Relaxed crystal structures

K2AgVSe4 (Fddd), relaxed in PBE:
{"group": "Fddd", "origin": 2, "cell": {"a": 5.924, "b": 13.583, "c": 24.39}, "sites": [["V", "8a", 0.125, 0.125, 0.125], ["Ag", "8b", 0.125, 0.125, 0.625], ["K", "16g", 0.125, 0.125, 0.4424], ["Se", "32h", 0.9149, 0.227, 0.182]]}

CsAgZrSe3 (Cmcm), relaxed in PBE:
{"group": "Cmcm", "cell": {"a": 4.034, "b": 16.339, "c": 10.565}, "sites": [["Zr", "4a", 0, 0, 0], ["Cs", "4c", 0, 0.7484, 0.25], ["Ag", "4c", 0, 0.4579, 0.25], ["Se", "4c", 0, 0.061, 0.25], ["Se", "8f", 0, 0.3864, 0.0327]]}

Cs2AgAsSe4 (Fddd), relaxed in PBE:
{"group": "Fddd", "origin": 2, "cell": {"a": 6.821, "b": 14.179, "c": 25.229}, "sites": [["Ag", "8a", 0.125, 0.125, 0.125], ["As", "8b", 0.125, 0.125, 0.625], ["Cs", "16g", 0.125, 0.125, 0.4433], ["Se", "32h", 0.833, 0.2181, 0.1783]]}

AgNbSe2 (P63/mmc), relaxed in PBE:
{"group": "P6_3/mmc", "cell": {"a": 3.488, "c": 16.741}, "sites": [["Ag", "2a", 0, 0, 0], ["Nb", "2c", "1/3", "2/3", 0.25], ["Se", "4e", 0, 0, 0.1515]]}

KAg2SbSe4 (I222), relaxed in PBE:
{"group": "I222", "cell": {"a": 7.019, "b": 7.811, "c": 8.983}, "sites": [["Ag", "4i", 0, 0, 0.3268], ["K", "2b", 0.5, 0, 0], ["Sb", "2d", 0, 0.5, 0], ["Se", "8k", 0.205, 0.3107, 0.1643]]}

TlAg3Se2 (P-3m1), relaxed in PBE:
{"group": "P-3m1", "cell": {"a": 5.859, "c": 6.152}, "sites": [["Tl", "1b", 0, 0, 0.5], ["Ag", "3e", 0.5, 0, 0], ["Se", "2d", "1/3", "2/3", 0.3053]]}
